Relaxed point defects in Nb4AuC3 (P63/mmc)

Each is one defect in a periodic cell, named by the atoms that it adds and removes. Nearby atoms may have rearranged, and its site needn't be the most stable one. Unless it was free, the lattice is the bulk crystal's, which may come from another functional.

One interstitial He atom (Au14C42HeNb56), relaxed in r2SCAN with the lattice free:
113
Lattice="6.3112 5.4656 0 1.5778 -8.1985 0 0 0 -24.4784" pbc="T T T"
Nb 1.577 -6.374 -23.164
Nb 3.156 -3.644 -23.174
Nb 6.309 -3.646 -23.164
Nb 1.581 -0.912 -23.164
Nb 4.736 -0.911 -23.177
Nb 3.154 1.819 -23.177
Nb 6.31 1.824 -23.177
C 1.586 -4.557 -21.868
C 4.731 -4.546 -21.868
C 3.15 -1.828 -21.868
C 6.32 -1.823 -21.861
C 1.573 0.904 -21.861
C 4.733 0.911 -21.879
C 6.307 3.652 -21.861
Nb 3.172 -5.465 -20.708
Nb 1.57 -2.748 -20.708
Nb 4.724 -2.719 -20.708
Nb 0 0 -20.713
Nb 3.172 0.002 -20.711
Nb 6.302 0.013 -20.711
Nb 4.727 2.718 -20.711
He 0 0 -18.793
Au 3.156 -3.644 -18.367
Au 4.946 -0.937 -18.366
Au 3.027 1.651 -18.366
Au 6.228 2.019 -18.366
Au 1.51 -5.871 -18.308
Au 5.907 -3.955 -18.308
Au 2.049 -1.105 -18.308
Nb 0 0 -16.057
Nb 3.177 -5.463 -16.003
Nb 1.569 -2.753 -16.003
Nb 4.721 -2.715 -16.003
Nb 3.176 0.007 -15.996
Nb 6.295 0.015 -15.996
Nb 4.729 2.711 -15.996
C 6.323 -1.826 -14.869
C 1.568 0.903 -14.869
C 6.309 3.656 -14.869
C 1.587 -4.561 -14.845
C 4.734 -4.543 -14.845
C 3.145 -1.827 -14.845
C 4.733 0.911 -14.82
Nb 1.576 -6.379 -13.561
Nb 6.314 -3.644 -13.561
Nb 1.576 -0.908 -13.561
Nb 3.156 -3.644 -13.537
Nb 4.737 -0.912 -13.535
Nb 3.153 1.819 -13.535
Nb 6.31 1.826 -13.535
C 3.154 -5.467 -12.211
C 1.578 -2.73 -12.211
C 4.736 -2.734 -12.211
C 0 0 -12.22
C 3.155 -0.003 -12.213
C 6.314 0.001 -12.213
C 4.731 2.735 -12.213
Nb 1.58 -4.557 -10.879
Nb 4.734 -4.552 -10.879
Nb 3.153 -1.822 -10.879
Nb 6.311 -1.822 -10.883
Nb 1.578 0.911 -10.883
Nb 4.733 0.911 -10.872
Nb 6.311 3.644 -10.883
C 1.579 -6.378 -9.578
C 3.156 -3.644 -9.578
C 6.312 -3.643 -9.578
C 1.577 -0.911 -9.578
C 4.734 -0.911 -9.577
C 3.156 1.821 -9.577
C 6.311 1.822 -9.577
Nb 3.157 -5.466 -8.416
Nb 1.577 -2.734 -8.416
Nb 4.733 -2.731 -8.416
Nb 0 0 -8.418
Nb 3.154 -0.001 -8.415
Nb 6.313 -0.001 -8.415
Nb 4.733 2.734 -8.415
Au 1.578 -4.555 -6.119
Au 4.733 -4.555 -6.119
Au 3.156 -1.822 -6.119
Au 6.313 -1.825 -6.119
Au 1.575 0.911 -6.119
Au 4.733 0.911 -6.12
Au 6.313 3.647 -6.119
Nb 3.157 -5.466 -3.823
Nb 1.577 -2.734 -3.823
Nb 4.733 -2.732 -3.823
Nb 0 0 -3.821
Nb 3.155 0 -3.824
Nb 6.312 -0.001 -3.824
Nb 4.734 2.734 -3.824
C 1.578 -6.377 -2.661
C 3.156 -3.644 -2.661
C 6.311 -3.643 -2.661
C 1.577 -0.911 -2.661
C 4.733 -0.91 -2.661
C 3.156 1.822 -2.661
C 6.311 1.821 -2.661
Nb 1.579 -4.555 -1.36
Nb 4.733 -4.553 -1.36
Nb 3.154 -1.823 -1.36
Nb 6.311 -1.821 -1.357
Nb 1.578 0.911 -1.357
Nb 4.733 0.911 -1.364
Nb 6.311 3.644 -1.357
C 3.156 -5.466 -0.027
C 1.577 -2.733 -0.027
C 4.734 -2.732 -0.027
C 0 0 -0.023
C 3.156 -0.002 -0.025
C 6.313 0.002 -0.025
C 4.731 2.733 -0.025
